Relaxed structures from a DFT study of Hg on Si's site in SiO2 (P3221)

They can include metastable forms, forms that only their symmetry keeps from distorting, and reference structures, such as a clean host or a free molecule. Many lattices were held, and may come from another functional. Learned potentials proposed many of the starting structures, and made any amorphous part.

A supercell with the defect (1 Hg, 96 O and 47 Si atoms, charge -2), relaxed in r2SCAN:
144
Lattice="-12.2981 4.2602 0 -2.4596 -12.7805 0 7.3788 4.2602 10.8321" pbc="T T T"
Si -5.989 -10.492 0.009
Si -6.091 -1.966 0
Si -1.171 -2.012 0.022
Si -8.426 -6.302 0.06
Hg -13.518 -6.032 0.161
O -11.372 -5.695 0.531
O -6.913 -6.048 0.584
O -2.165 -5.956 0.589
O -12.006 2.44 0.645
O -7.087 2.54 0.6
O -4.535 -10.314 0.666
O -9.571 -1.755 0.67
O -4.634 -1.784 0.668
O -7.094 -2.49 1.148
O -9.521 1.758 1.147
O -4.606 1.846 1.136
O -4.523 -6.761 1.214
O -12.004 -2.545 1.169
O -2.179 -2.484 1.205
O -9.235 -6.831 1.36
O -2.23 -11.489 1.598
Si -1.19 -6.553 1.736
Si -6.002 -6.556 1.815
Si -10.788 -6.445 1.774
Si -3.653 -2.32 1.84
Si -8.544 -2.244 1.814
Si -10.977 1.993 1.798
Si -6.076 2.047 1.756
Si -3.657 -10.913 1.921
O -11.553 -7.799 2.294
O -6.539 -7.942 2.443
O -1.744 -7.928 2.375
O -4.147 -3.737 2.442
O -6.574 0.647 2.392
O -9.014 -3.633 2.473
O -11.471 0.597 2.453
O -2.095 0.656 2.508
O -1.078 -5.438 2.923
O 1.391 -1.135 2.94
O -6.023 3.144 2.944
O -3.627 -9.696 3.027
O -6.017 -5.454 3.005
O -8.442 -1.108 2.964
O -10.743 -5.515 3.136
O -3.686 -1.285 3.084
Si -9.998 4.355 3.467
Si -7.504 -8.535 3.599
Si -2.643 -8.549 3.567
Si -5.08 -4.306 3.642
Si -0.138 -4.304 3.579
Si -7.476 0.029 3.586
Si -9.877 -4.283 3.677
Si -2.813 -0.082 3.717
O -3.523 -7.353 4.2
O -1.065 -3.146 4.218
O -8.393 -7.376 4.276
O -10.808 -3.136 4.324
O -5.991 -3.133 4.262
O -8.385 1.182 4.252
O 1.381 1.161 4.253
O -3.761 0.969 4.483
O -9.009 3.732 4.599
O -1.674 -9.115 4.742
O -6.504 -0.611 4.703
O -4.117 3.569 4.739
O -4.174 -4.919 4.833
O 0.78 -4.92 4.761
O -8.871 -4.827 4.824
O -1.735 -0.669 4.771
Si -8.506 2.394 5.319
Si -8.458 -6.258 5.439
Si -3.614 -6.313 5.426
Si -6.051 -1.99 5.415
Si -1.167 -2.042 5.396
Si 1.299 2.281 5.399
Si 1.346 -6.259 5.46
Si -3.687 2.216 5.504
O -7.056 2.759 5.941
O 0.28 -1.741 6.039
O -7.006 -6.09 6.107
O -2.168 -6.035 6.086
O -4.605 -1.804 6.102
O -2.207 2.415 6.111
O 2.745 2.526 6.075
O -9.56 -1.665 6.19
O -4.591 -6.965 6.537
O -2.148 -2.601 6.542
O -7.12 -2.427 6.525
O 2.772 -2.338 6.486
O 0.3 -6.802 6.565
O 0.287 1.785 6.562
O -7.069 6.057 6.561
O -4.697 1.874 6.71
Si -6.02 -6.686 7.242
Si -1.137 -6.525 7.231
Si -3.592 -2.372 7.243
Si 1.328 -2.192 7.185
Si 3.775 2.031 7.215
Si -6.22 2.116 7.171
Si -8.498 -2.194 7.316
Si -1.158 1.96 7.258
O -6.967 0.753 7.545
O -4.068 -3.796 7.813
O 0.836 -3.586 7.839
O -4.202 4.729 7.828
O -1.664 -7.9 7.887
O -9.042 -3.61 7.876
O -1.613 0.567 7.92
O 3.277 0.649 7.885
O -5.853 -5.656 8.438
O -0.998 -5.394 8.373
O -3.434 -1.245 8.388
O 1.374 -1.073 8.353
O -6.189 3.127 8.435
O -1.078 3.114 8.399
O 3.845 3.153 8.373
O 3.875 -5.376 8.511
Si 2.335 -8.5 9.036
Si -5.15 -4.276 8.969
Si -0.064 -4.243 9.016
Si 2.299 0.057 9.033
Si -7.58 0.21 8.967
Si -5.145 4.201 9.039
Si -0.168 4.284 9.039
Si -2.549 -0.099 9.086
O -6.226 -3.188 9.249
O 3.634 -2.942 9.533
O 1.352 1.231 9.615
O -1.098 5.451 9.642
O 1.391 -7.371 9.69
O -1.027 -3.155 9.709
O -3.462 1.09 9.67
O -6.024 5.387 9.689
O -6.433 0.114 10.032
O 0.912 -4.852 10.15
O -4.199 -4.81 10.21
O -1.542 -0.661 10.22
O -4.196 3.554 10.171
O 5.684 3.62 10.205
O 0.762 3.696 10.23
O 3.167 -0.517 10.271
Si 3.74 -1.944 10.801
Si -3.631 2.188 10.827
Si -1.186 6.591 10.801
